Relaxed structures: P21/c As2S3(010) on P63/mmc GaSe(0001)

3 cells of As2S3(010) on 12 of GaSe(0001), with [101] along [1-210]; the film is strained by +1.9% and −1.8% in the plane and +0.4% along its normal. The learned potential PET-MAD placed the film on the substrate, for up to three pairs of terminations. DFT then relaxed up to 6 Å on each side of the interface, with the rest of the substrate held and the rest of the film rigid, and the same atoms of each slab alone.

The interface (48 As, 72 Ga, 72 S and 72 Se atoms), relaxed in r2SCAN+rVV10:
264
Lattice="-5.6362 -9.7623 0 11.2725 -6.5082 0 0 0 56" pbc="T T F"
Se 1.878 -14.098 7.421
Se 5.635 -14.098 7.421
Se -3.759 -10.844 7.421
Se -0.001 -10.844 7.421
Se 3.756 -10.844 7.421
Se 7.514 -10.844 7.421
Se -1.88 -7.59 7.421
Se 1.878 -7.59 7.421
Se 5.635 -7.59 7.421
Se 9.393 -7.59 7.421
Se -0.001 -4.335 7.421
Se 3.757 -4.335 7.421
Ga 3.755 -15.183 8.584
Ga -1.881 -11.929 8.584
Ga 1.877 -11.929 8.584
Ga 5.634 -11.929 8.584
Ga -3.76 -8.675 8.584
Ga -0.002 -8.675 8.584
Ga 3.755 -8.675 8.584
Ga 7.513 -8.675 8.584
Ga -1.881 -5.421 8.584
Ga 1.877 -5.421 8.584
Ga 5.634 -5.421 8.584
Ga -0.002 -2.167 8.584
Ga 1.88 -11.932 11.025
Ga 5.637 -11.932 11.025
Ga -3.756 -8.678 11.025
Ga 0.001 -8.678 11.025
Ga 3.759 -8.678 11.025
Ga 7.516 -8.678 11.025
Ga -1.878 -5.424 11.025
Ga 1.88 -5.424 11.025
Ga 5.637 -5.424 11.025
Ga 9.395 -5.424 11.025
Ga 0.001 -2.17 11.025
Ga 3.759 -2.17 11.025
Se 5.636 -14.101 12.187
Se 0 -10.847 12.187
Se 3.757 -10.847 12.187
Se 7.515 -10.847 12.187
Se -1.879 -7.593 12.187
Se 1.879 -7.593 12.187
Se 5.636 -7.593 12.187
Se 9.394 -7.593 12.187
Se 0 -4.339 12.187
Se 3.758 -4.339 12.187
Se 7.515 -4.339 12.187
Se 1.879 -1.085 12.187
Se 1.879 -11.932 15.446
Se 5.636 -11.932 15.446
Se -3.757 -8.678 15.446
Se 0 -8.678 15.446
Se 3.757 -8.678 15.446
Se 7.515 -8.678 15.446
Se -1.879 -5.424 15.446
Se 1.879 -5.423 15.446
Se 5.636 -5.423 15.446
Se 9.394 -5.423 15.446
Se 0 -2.169 15.446
Se 3.758 -2.169 15.446
Ga 5.636 -14.101 16.606
Ga 0 -10.847 16.606
Ga 3.757 -10.847 16.606
Ga 7.515 -10.847 16.606
Ga -1.879 -7.593 16.606
Ga 1.879 -7.593 16.606
Ga 5.636 -7.593 16.606
Ga 9.394 -7.593 16.606
Ga 0 -4.339 16.606
Ga 3.758 -4.339 16.606
Ga 7.515 -4.339 16.606
Ga 1.879 -1.085 16.606
Ga 5.636 -14.101 19.039
Ga 0 -10.847 19.039
Ga 3.757 -10.847 19.039
Ga 7.515 -10.847 19.039
Ga -1.879 -7.593 19.039
Ga 1.879 -7.593 19.039
Ga 5.636 -7.593 19.039
Ga 9.394 -7.593 19.039
Ga 0 -4.339 19.039
Ga 3.758 -4.339 19.039
Ga 7.515 -4.339 19.039
Ga 1.879 -1.085 19.039
Se 1.879 -11.932 20.198
Se 5.636 -11.932 20.198
Se -3.757 -8.678 20.198
Se 0 -8.678 20.198
Se 3.757 -8.678 20.198
Se 7.515 -8.678 20.198
Se -1.879 -5.424 20.198
Se 1.879 -5.423 20.198
Se 5.636 -5.423 20.198
Se 9.394 -5.423 20.198
Se 0 -2.169 20.198
Se 3.758 -2.169 20.198
Se 5.636 -14.101 23.458
Se 0 -10.847 23.458
Se 3.757 -10.847 23.458
Se 7.515 -10.847 23.458
Se -1.879 -7.593 23.458
Se 1.879 -7.593 23.458
Se 5.636 -7.593 23.458
Se 9.394 -7.593 23.458
Se 0 -4.339 23.458
Se 3.758 -4.339 23.458
Se 7.515 -4.339 23.458
Se 1.879 -1.085 23.458
Ga 1.879 -11.935 24.613
Ga 5.638 -11.931 24.626
Ga -3.76 -8.678 24.618
Ga 0.004 -8.679 24.614
Ga 3.753 -8.676 24.609
Ga 7.515 -8.681 24.624
Ga -1.882 -5.422 24.619
Ga 1.883 -5.427 24.611
Ga 5.64 -5.422 24.61
Ga 9.394 -5.423 24.62
Ga 0 -2.167 24.617
Ga 3.754 -2.166 24.606
Ga -1.887 -11.922 27.033
Ga 1.885 -11.946 27.042
Ga 0.021 -8.679 27.042
Ga 3.734 -8.669 27.031
Ga 1.891 -5.445 27.037
Ga 5.653 -5.423 27.037
Ga 5.639 -11.919 27.068
Ga -3.758 -8.675 27.056
Ga 7.502 -8.69 27.064
Ga -1.891 -5.419 27.054
Ga 9.398 -5.426 27.059
Ga -0.001 -2.173 27.052
Se 5.636 -14.098 28.225
Se -0.003 -10.864 28.186
Se 3.741 -10.83 28.191
Se 7.516 -10.848 28.245
Se -1.861 -7.605 28.185
Se 1.878 -7.593 28.222
Se 5.607 -7.589 28.183
Se 9.39 -7.598 28.215
Se 0.02 -4.352 28.177
Se 3.771 -4.326 28.172
Se 7.522 -4.345 28.227
Se 1.876 -1.084 28.224
S 3.174 -5.58 31.235
S 0.814 -9.676 31.3
S 7.091 -7.754 31.276
S -0.591 -3.369 31.346
S 4.665 -11.97 31.355
S -2.985 -7.514 31.414
As 5.298 -4.933 31.724
As 1.326 -11.834 31.811
As 1.544 -2.753 31.821
As -2.446 -9.67 31.906
As 9.147 -7.077 31.934
As 5.109 -14.086 32.036
S 4.114 -8.842 32.241
S 0.287 -6.637 32.336
S 7.82 -10.979 32.431
S -0.633 -12.62 32.679
S -4.361 -10.472 32.847
S 3.115 -14.784 32.896
As 4.403 -10.843 33.298
As 0.649 -8.663 33.314
As 6.023 -8.067 33.256
As 2.253 -5.92 33.28
As -3.127 -6.496 33.425
As -1.506 -3.719 33.391
S 5.496 -5.922 33.746
S 2.285 -11.496 33.847
S 1.786 -3.778 33.82
S -1.435 -9.358 33.921
S 9.253 -8.101 33.942
S 6.055 -13.657 34.062
S 7.614 -10.429 36.071
S 3.857 -8.26 36.071
S 0.099 -6.091 36.071
S 10.135 -6.083 36.283
S 6.377 -3.914 36.283
S 2.62 -1.744 36.283
As 5.537 -11.044 36.796
As 1.78 -8.875 36.796
As -1.978 -6.705 36.796
As 3.941 -13.759 36.959
As 0.183 -11.59 36.959
As -3.574 -9.421 36.959
S 6.835 -7.049 37.084
S 3.077 -4.88 37.084
S -0.68 -2.71 37.084
S 5.885 -13.011 37.922
S 2.127 -10.841 37.922
S -1.63 -8.672 37.922
As 8.643 -9.957 38.045
As 4.886 -7.788 38.045
As 1.128 -5.619 38.045
As 10.234 -7.252 38.204
As 6.477 -5.083 38.204
As 2.719 -2.914 38.204
S 5.445 -9.875 38.716
S 1.688 -7.706 38.716
S -2.07 -5.536 38.716
S 2.918 -14.239 38.936
S -0.839 -12.07 38.936
S -4.597 -9.901 38.936
S 6.953 -7.486 40.908
S 3.195 -5.317 40.908
S -0.562 -3.147 40.908
S 4.438 -11.832 41.104
S 0.68 -9.662 41.104
S -3.077 -7.493 41.104
As 9.037 -6.877 41.621
As 5.279 -4.707 41.621
As 1.522 -2.538 41.621
As 4.993 -13.924 41.768
As 1.236 -11.754 41.768
As -2.522 -9.585 41.768
S 7.736 -10.871 41.919
S 3.978 -8.701 41.919
S 0.221 -6.532 41.919
S 3.048 -14.666 42.734
S -0.71 -12.496 42.734
S -4.467 -10.327 42.734
As 5.927 -7.96 42.882
As 2.17 -5.791 42.882
As -1.588 -3.622 42.882
As 4.334 -10.677 43.031
As 0.576 -8.508 43.031
As -3.181 -6.338 43.031
S 9.126 -8.041 43.547
S 5.369 -5.871 43.547
S 1.611 -3.702 43.547
S 6.009 -13.448 43.747
S 2.252 -11.278 43.747
S -1.506 -9.109 43.747
S 7.534 -10.309 45.836
S 3.776 -8.14 45.836
S 0.019 -5.97 45.836
S 9.988 -6.04 45.973
S 6.231 -3.871 45.973
S 2.473 -1.701 45.973
As 5.43 -10.936 46.5
As 1.672 -8.766 46.5
As -2.085 -6.597 46.5
As 3.815 -13.682 46.577
As 0.057 -11.513 46.577
As -3.7 -9.343 46.577
S 6.715 -6.974 46.908
S 2.958 -4.804 46.908
S -0.8 -2.635 46.908
S 5.763 -12.939 47.525
S 2.006 -10.77 47.525
S -1.752 -8.6 47.525
As 8.523 -9.886 47.83
As 4.766 -7.717 47.83
As 1.008 -5.548 47.83
As 10.132 -7.115 47.94
As 6.375 -4.946 47.94
As 2.617 -2.776 47.94
S 5.284 -9.838 48.465
S 1.526 -7.668 48.465
S -2.231 -5.499 48.465
S 2.835 -14.094 48.576
S -0.923 -11.924 48.576
S -4.68 -9.755 48.576

The strained slab of P21/c As2S3(010) alone (48 As and 72 S atoms), relaxed in r2SCAN+rVV10:
120
Lattice="-5.6362 -9.7623 0 11.2725 -6.5082 0 0 0 30.72" pbc="T T F"
S 6.938 -7.638 6.698
S 3.181 -5.468 6.697
S -0.577 -3.298 6.697
S 4.497 -11.883 6.807
S 0.74 -9.714 6.807
S -3.018 -7.545 6.806
As 9.018 -7.009 7.337
As 5.261 -4.84 7.337
As 1.504 -2.67 7.336
As 5 -13.998 7.457
As 1.243 -11.829 7.457
As -2.515 -9.66 7.457
S 7.762 -10.945 7.734
S 4.003 -8.776 7.735
S 0.247 -6.607 7.735
S 3.062 -14.75 8.392
S -0.694 -12.582 8.394
S -4.453 -10.412 8.392
As 5.945 -8.039 8.697
As 2.188 -5.869 8.695
As -1.569 -3.7 8.696
As 4.342 -10.775 8.767
As 0.585 -8.606 8.766
As -3.174 -6.436 8.765
S 9.181 -8.094 9.302
S 5.423 -5.925 9.302
S 1.666 -3.756 9.301
S 6.012 -13.585 9.443
S 2.254 -11.416 9.444
S -1.503 -9.248 9.443
S 7.484 -10.424 11.514
S 3.727 -8.254 11.514
S -0.031 -6.085 11.514
S 10.005 -6.077 11.726
S 6.247 -3.908 11.726
S 2.49 -1.739 11.726
As 5.407 -11.038 12.239
As 1.65 -8.869 12.239
As -2.108 -6.7 12.239
As 3.811 -13.754 12.402
As 0.053 -11.584 12.402
As -3.704 -9.415 12.402
S 6.705 -7.043 12.527
S 2.947 -4.874 12.527
S -0.81 -2.704 12.527
S 5.755 -13.005 13.365
S 1.997 -10.835 13.365
S -1.76 -8.666 13.365
As 8.513 -9.952 13.488
As 4.756 -7.782 13.488
As 0.998 -5.613 13.488
As 10.104 -7.247 13.647
As 6.346 -5.077 13.647
As 2.589 -2.908 13.647
S 5.315 -9.869 14.159
S 1.557 -7.7 14.159
S -2.2 -5.53 14.159
S 2.788 -14.234 14.379
S -0.97 -12.064 14.379
S -4.727 -9.895 14.379
S 6.823 -7.48 16.351
S 3.065 -5.311 16.351
S -0.692 -3.142 16.351
S 4.308 -11.826 16.547
S 0.55 -9.656 16.547
S -3.207 -7.487 16.547
As 8.906 -6.871 17.064
As 5.149 -4.701 17.064
As 1.391 -2.532 17.064
As 4.863 -13.918 17.211
As 1.106 -11.749 17.211
As -2.652 -9.579 17.211
S 7.606 -10.865 17.362
S 3.848 -8.695 17.362
S 0.09 -6.526 17.362
S 2.918 -14.66 18.176
S -0.84 -12.491 18.176
S -4.597 -10.321 18.176
As 5.797 -7.955 18.325
As 2.04 -5.785 18.325
As -1.718 -3.616 18.325
As 4.204 -10.671 18.474
As 0.446 -8.502 18.474
As -3.311 -6.333 18.474
S 8.996 -8.035 18.989
S 5.238 -5.866 18.989
S 1.481 -3.696 18.989
S 5.879 -13.442 19.19
S 2.121 -11.273 19.19
S -1.636 -9.103 19.19
S 7.404 -10.303 21.279
S 3.646 -8.134 21.279
S -0.112 -5.964 21.279
S 9.858 -6.034 21.416
S 6.101 -3.865 21.416
S 2.343 -1.696 21.416
As 5.3 -10.93 21.943
As 1.542 -8.761 21.943
As -2.215 -6.591 21.943
As 3.684 -13.676 22.02
As -0.073 -11.507 22.02
As -3.831 -9.337 22.02
S 6.585 -6.968 22.351
S 2.827 -4.799 22.351
S -0.93 -2.629 22.351
S 5.633 -12.933 22.968
S 1.875 -10.764 22.968
S -1.882 -8.594 22.968
As 8.393 -9.881 23.273
As 4.636 -7.711 23.273
As 0.878 -5.542 23.273
As 10.002 -7.109 23.383
As 6.245 -4.94 23.383
As 2.487 -2.771 23.383
S 5.153 -9.832 23.908
S 1.396 -7.662 23.908
S -2.362 -5.493 23.908
S 2.704 -14.088 24.019
S -1.053 -11.919 24.019
S -4.811 -9.749 24.019
